Relaxed surfaces of Y4N3O (R-3m)

Miller indices refer to the conventional cell with roughly a = 3.4 Å, c = 33.7 Å. A slab's termination, or an adsorbate's site, needn't be the most stable one. Unless it was free, the lattice is the bulk crystal's, which may come from another functional.

A (01-18) slab with Y10O4 beyond the crystal's formula (9 N, 7 O and 22 Y atoms), relaxed in r2SCAN+rVV10:
38
Lattice="3.4377 0 0 0 13.7345 0 0 0 29.8762" pbc="T T F"
Y 1.719 1.655 7.41
O 0 0.579 7.957
Y 0 3.417 10.118
Y 0 13.585 10.062
Y 0 6.895 10.18
Y 0 10.324 10.156
O 1.719 11.939 10.209
N 0 3.386 12.417
N 0 6.896 12.501
Y 1.719 8.52 12.536
O 0 10.318 12.504
N 0 13.643 12.468
Y 1.719 1.669 12.566
Y 1.719 5.123 12.55
Y 1.719 12.037 12.591
N 1.719 1.688 14.938
Y 0 3.4 14.912
N 1.719 5.172 14.922
Y 0 6.802 14.9
O 1.719 8.556 14.938
Y 0 10.309 14.976
N 1.719 11.94 14.954
Y 0 13.711 14.964
Y 1.719 1.708 17.311
Y 1.719 5.074 17.285
Y 1.719 8.592 17.341
Y 1.719 11.988 17.326
N 0 3.468 17.409
O 0 6.794 17.372
N 0 10.215 17.375
N 0 13.725 17.46
O 1.719 5.172 19.667
Y 0 6.788 19.721
Y 0 10.216 19.696
Y 0 3.526 19.815
Y 0 13.694 19.758
O 0 2.798 21.92
Y 1.719 1.722 22.466

A (01-18) slab with N2Y10O4 beyond the crystal's formula (11 N, 7 O and 22 Y atoms), relaxed in r2SCAN+rVV10:
40
Lattice="3.4377 0 0 0 13.7345 0 0 0 29.8762" pbc="T T F"
Y 1.719 1.448 7.654
O 0 0.248 7.859
N 1.719 1.639 9.982
Y 0 3.293 10.11
Y 0 10.359 10.142
Y 0 13.652 10.106
Y 0 6.877 10.16
O 1.719 11.937 10.234
N 0 3.374 12.421
Y 1.719 1.668 12.531
Y 1.719 5.124 12.547
N 0 6.886 12.501
Y 1.719 8.514 12.519
O 0 10.333 12.493
N 0 13.651 12.492
Y 1.719 12.044 12.606
N 1.719 1.688 14.938
Y 0 3.382 14.906
N 1.719 5.172 14.917
Y 0 6.809 14.895
O 1.719 8.556 14.938
Y 0 10.302 14.981
N 1.719 11.94 14.959
Y 0 13.73 14.97
Y 1.719 1.709 17.345
Y 1.719 5.068 17.27
Y 1.719 11.988 17.329
N 0 3.461 17.385
O 0 6.778 17.383
Y 1.719 8.597 17.357
N 0 10.225 17.376
N 0 0.003 17.455
O 1.719 5.175 19.642
Y 0 6.752 19.734
Y 0 10.234 19.716
Y 0 0.084 19.766
Y 0 3.459 19.77
N 1.719 1.738 19.894
O 0 3.129 22.017
Y 1.719 1.929 22.222

A (01-18) slab with NY6O3 beyond the crystal's formula (10 N, 6 O and 18 Y atoms), relaxed in r2SCAN+rVV10:
34
Lattice="3.4377 0 0 0 13.7345 0 0 0 27.4468" pbc="T T F"
Y 1.719 1.428 7.668
O 0 0.218 7.86
N 1.719 1.624 9.987
Y 0 3.308 10.108
Y 0 7.001 10.105
Y 0 13.64 10.113
N 1.719 8.642 10.162
Y 0 10.264 10.182
O 1.719 11.921 10.219
N 0 3.387 12.439
Y 1.719 1.686 12.53
Y 1.719 5.113 12.523
N 0 6.911 12.463
Y 1.719 8.516 12.519
O 0 10.29 12.454
N 0 13.646 12.516
Y 1.719 12.048 12.593
Y 0 3.411 14.917
N 1.719 5.186 14.931
Y 0 6.785 14.853
Y 0 10.316 14.927
Y 0 13.72 14.924
N 1.719 1.711 15.008
O 1.719 8.542 14.993
N 1.719 11.922 14.984
O 0 6.911 17.227
Y 1.719 1.79 17.339
Y 1.719 5.192 17.334
Y 1.719 8.569 17.264
N 0 10.19 17.284
Y 1.719 11.831 17.342
N 0 3.474 17.46
O 1.719 4.88 19.587
Y 0 3.67 19.779

A (01-18) slab with NY8O5 beyond the crystal's formula (22 N, 12 O and 36 Y atoms), relaxed in r2SCAN+rVV10:
70
Lattice="3.4377 0 0 0 27.469 0 0 0 27.4468" pbc="T T F"
Y 1.719 1.437 7.603
Y 1.719 15.174 7.731
O 0 0.223 7.788
O 0 13.957 7.895
N 1.719 1.601 9.929
Y 0 3.308 10.049
N 1.719 15.367 10.001
Y 0 27.356 10.032
Y 0 7.029 10.086
Y 0 13.709 10.147
Y 0 17.254 10.135
Y 0 23.917 10.145
N 1.719 8.679 10.159
Y 0 10.299 10.193
N 1.719 18.916 10.211
Y 0 20.551 10.166
N 1.719 22.365 10.194
O 1.719 25.601 10.172
O 1.719 11.962 10.253
N 0 3.38 12.388
N 0 6.911 12.442
O 0 23.998 12.444
N 0 27.362 12.427
Y 1.719 1.674 12.458
Y 1.719 5.107 12.479
Y 1.719 8.527 12.51
O 0 10.308 12.463
N 0 17.133 12.507
N 0 20.642 12.532
Y 1.719 22.231 12.52
Y 1.719 25.783 12.527
Y 1.719 12.066 12.618
N 0 13.672 12.553
Y 1.719 15.453 12.557
Y 1.719 18.836 12.559
Y 0 6.767 14.829
N 1.719 1.699 14.94
Y 0 3.379 14.89
N 1.719 5.16 14.894
Y 0 10.306 14.937
Y 0 20.518 14.92
Y 0 24.071 14.926
N 1.719 25.659 14.915
Y 0 27.465 14.888
O 1.719 8.525 14.984
N 1.719 11.921 15.005
Y 0 13.725 14.968
Y 0 17.158 14.989
N 1.719 18.939 15.02
O 1.719 22.303 15.003
N 1.719 15.452 15.059
O 0 6.87 17.193
N 0 27.386 17.236
Y 1.719 1.579 17.312
Y 1.719 5.123 17.299
Y 1.719 8.534 17.253
N 0 10.153 17.288
O 0 20.7 17.275
Y 1.719 22.384 17.302
N 0 23.937 17.252
Y 1.719 25.751 17.281
N 0 3.466 17.446
Y 1.719 11.803 17.361
Y 1.719 15.524 17.398
Y 1.719 18.946 17.415
N 0 17.231 17.518
O 1.719 4.875 19.551
Y 0 3.658 19.716
O 1.719 18.609 19.659
Y 0 17.396 19.844

A (01-18) slab (15 N, 5 O and 20 Y atoms), relaxed in r2SCAN+rVV10:
40
Lattice="3.4377 0 0 0 13.7345 0 0 0 25.1169" pbc="T T F"
Y 1.719 1.643 7.7
Y 1.719 5.217 7.741
N 0 6.782 7.743
N 0 0.089 7.811
O 0 3.361 7.829
Y 1.719 8.591 7.759
N 0 10.316 7.761
Y 1.719 11.97 7.762
N 1.719 5.073 10.046
O 1.719 1.712 10.054
Y 0 6.87 10.149
N 1.719 8.567 10.084
Y 0 10.275 10.144
N 1.719 12.066 10.126
Y 0 13.679 10.128
Y 0 3.474 10.165
N 0 3.353 12.525
Y 1.719 8.556 12.545
Y 1.719 11.958 12.526
Y 1.719 1.744 12.591
Y 1.719 5.146 12.571
N 0 6.851 12.558
N 0 10.349 12.592
O 0 13.718 12.558
Y 0 0.023 14.989
N 1.719 1.636 14.991
Y 0 3.427 14.972
N 1.719 5.135 15.033
Y 0 6.832 14.968
Y 0 10.228 14.952
N 1.719 8.629 15.071
O 1.719 11.991 15.063
O 0 10.342 17.288
N 0 13.613 17.306
Y 1.719 1.732 17.355
N 0 3.386 17.355
Y 1.719 5.112 17.358
N 0 6.92 17.373
Y 1.719 8.485 17.376
Y 1.719 12.059 17.417
